Relaxed structures: Fm-3m BaO(100) on I41/a BaMoO4(001)

2 cells of BaO(100) on 1 of BaMoO4(001), with [010] along [100]; the film is strained by +1.3% and +1.3% in the plane and −0.6% along its normal. The learned potential PET-MAD placed the film on the substrate, for up to three pairs of terminations. DFT then relaxed up to 6 Å on each side of the interface, with the rest of the substrate held and the rest of the film rigid, and the same atoms of each slab alone.

The interface (20 Ba, 6 Mo and 38 O atoms), relaxed in r2SCAN+rVV10:
64
Lattice="5.5882 0 0 0 5.5882 0 0 0 50.4" pbc="T T F"
O 4.354 2.029 7.07
O 1.219 3.564 7.069
Ba 2.793 5.587 8.005
Mo 5.584 2.792 8.06
O 0.779 1.482 8.999
O 4.805 4.098 9.008
O 3.495 1.492 10.17
O 2.093 4.094 10.17
Ba 5.588 0.001 11.15
Mo 2.795 2.794 11.153
O 1.496 2.102 12.143
O 4.093 3.486 12.143
O 4.093 0.692 13.315
O 1.496 4.896 13.315
Mo 2.794 0 14.307
Ba 0 2.794 14.307
O 2.102 1.299 15.3
O 3.486 4.29 15.3
O 4.896 1.299 16.471
O 0.692 4.29 16.471
Mo 0 0 17.463
Ba 2.794 2.794 17.463
O 1.299 0.692 18.456
O 4.29 4.896 18.456
O 4.29 2.102 19.627
O 1.299 3.486 19.627
Mo 5.578 2.817 20.623
Ba 2.768 5.575 20.602
O 4.937 4.163 21.589
O 0.754 1.591 21.651
O 3.611 1.654 22.464
O 2.186 4.28 23.035
Mo 2.991 2.809 23.647
Ba 0.006 0.138 23.879
O 4.438 3.286 24.537
O 1.908 1.873 24.679
O 5.529 0.211 26.593
Ba 2.857 0.265 26.917
Ba 0.136 3.033 26.902
O 2.677 3.365 27.22
Ba 0.076 0.257 29.627
O 2.856 0.323 29.601
O 0.044 2.982 29.64
Ba 2.879 3.066 29.677
O 0.059 0.275 32.387
Ba 2.853 0.275 32.387
Ba 0.059 3.069 32.387
O 2.853 3.069 32.387
Ba 0.059 0.275 35.128
O 2.853 0.275 35.128
O 0.059 3.069 35.128
Ba 2.853 3.069 35.128
O 0.059 0.275 37.87
Ba 2.853 0.275 37.87
Ba 0.059 3.069 37.87
O 2.853 3.069 37.87
Ba 0.062 0.278 40.627
Ba 2.857 3.073 40.627
O 2.84 0.272 40.684
O 0.046 3.066 40.684
O 0.054 0.258 43.201
O 2.848 3.052 43.201
Ba 2.852 0.272 43.327
Ba 0.058 3.067 43.327

The strained slab of Fm-3m BaO(100) alone (14 Ba and 14 O atoms), relaxed in r2SCAN+rVV10:
28
Lattice="5.5882 0 0 0 5.5882 0 0 0 30.24" pbc="T T F"
Ba 2.843 0.243 6.929
Ba 0.057 3.037 6.928
O 0.057 0.255 7.055
O 2.841 3.049 7.055
Ba 0.049 0.253 9.627
O 2.851 0.258 9.553
Ba 2.846 3.049 9.627
O 0.053 3.051 9.552
O 0.057 0.265 12.383
Ba 2.851 0.265 12.383
Ba 0.057 3.059 12.383
O 2.851 3.059 12.383
Ba 0.057 0.265 15.125
O 2.851 0.265 15.125
O 0.057 3.059 15.125
Ba 2.851 3.059 15.125
O 0.057 0.265 17.867
Ba 2.851 0.265 17.867
Ba 0.057 3.059 17.867
O 2.851 3.059 17.867
Ba 0.06 0.269 20.623
Ba 2.854 3.063 20.623
O 2.837 0.262 20.68
O 0.043 3.056 20.68
O 0.051 0.248 23.197
O 2.845 3.042 23.197
Ba 2.849 0.263 23.323
Ba 0.055 3.057 23.323
